Relaxed crystal structures

Ti2Mn3Ge (R-3m), relaxed in r2SCAN:
{"group": "R-3m", "cell": {"a": 4.898, "c": 12.347}, "sites": [["Ti", "6c", 0, 0, 0.3759], ["Mn", "9d", 0.5, 0, 0.5], ["Ge", "3a", 0, 0, 0]]}
